Relaxed structures: SnO on PtO2

In the stack, the two sheets are strained by up to about 3% to share a cell.

The stack (O58Pt18Sn22), relaxed in r2SCAN+rVV10:
98
Lattice="8.3262 0 0 3.4472 18.4284 0 0 0 21.3528" pbc="T T F"
O 6.549 0.35 7.009
O 1.19 1.366 7.011
O 4.155 2.383 7.011
O 7.12 3.406 7.007
O 1.756 4.434 7.007
O 4.72 5.463 7.003
O 7.69 6.491 7.003
O 2.336 7.515 7.005
O 5.303 8.537 7.01
O 8.27 9.558 7.012
O 2.911 10.581 7.012
O 5.876 11.602 7.011
O 8.842 12.621 7.008
O 3.485 13.643 7.008
O 6.451 14.67 7.006
O 9.416 15.699 7.006
O 4.055 16.729 7.006
O 7.026 17.758 7.006
Pt 3.54 4.095 7.943
Pt 6.505 5.12 7.935
Pt 9.473 6.145 7.937
Pt 4.116 7.168 7.945
Pt 5.266 13.308 7.948
Pt 8.232 14.33 7.945
Pt 2.872 15.355 7.942
Pt 5.839 16.382 7.938
Pt 8.807 17.407 7.942
Pt 0.001 0.002 7.951
Pt 2.968 1.025 7.956
Pt 5.935 2.047 7.954
Pt 0.574 3.07 7.951
Pt 7.083 8.191 7.951
Pt 1.725 9.215 7.952
Pt 4.691 10.239 7.954
Pt 7.658 11.262 7.952
Pt 2.298 12.285 7.95
O 4.749 0.678 8.897
O 7.716 1.706 8.899
O 2.357 2.733 8.896
O 5.322 3.76 8.885
O 8.283 4.782 8.878
O 2.923 5.799 8.88
O 5.894 6.82 8.886
O 8.867 7.847 8.891
O 3.509 8.87 8.895
O 6.474 9.893 8.896
O 9.437 10.918 8.895
O 4.075 11.945 8.895
O 7.044 12.968 8.893
O 10.014 13.993 8.889
O 4.66 15.019 8.883
O 7.626 16.039 8.878
O 10.59 17.055 8.883
O 5.229 18.077 8.891
Sn 1.981 1.012 11.979
Sn 5.322 2.677 11.981
Sn 8.667 4.352 11.99
Sn 3.685 6.036 11.987
Sn 7.021 7.712 11.979
Sn 2.032 9.384 11.977
Sn 5.376 11.059 11.977
Sn 8.717 12.733 11.975
Sn 3.725 14.406 11.982
Sn 7.066 16.085 11.992
Sn 10.411 17.769 11.988
O 0.311 0.171 13.17
O 6.143 1.009 13.18
O 3.652 1.845 13.169
O 1.16 2.681 13.177
O 6.991 3.52 13.168
O 4.501 4.356 13.171
O 2.011 5.196 13.169
O 7.842 6.033 13.169
O 5.352 6.873 13.172
O 2.856 7.709 13.172
O 8.689 8.547 13.17
O 6.197 9.385 13.171
O 3.705 10.222 13.165
O 9.539 11.059 13.168
O 7.046 11.897 13.166
O 4.552 12.734 13.17
O 10.384 13.572 13.171
O 7.894 14.409 13.17
O 5.397 15.247 13.172
O 11.233 16.087 13.169
O 8.74 16.923 13.17
O 6.248 17.764 13.173
Sn 4.471 0.172 14.362
Sn 7.813 1.845 14.363
Sn 2.831 3.519 14.361
Sn 6.172 5.196 14.36
Sn 9.512 6.871 14.36
Sn 4.527 8.548 14.359
Sn 7.869 10.223 14.358
Sn 2.882 11.897 14.358
Sn 6.223 13.569 14.359
Sn 9.564 15.247 14.361
Sn 4.578 16.924 14.361
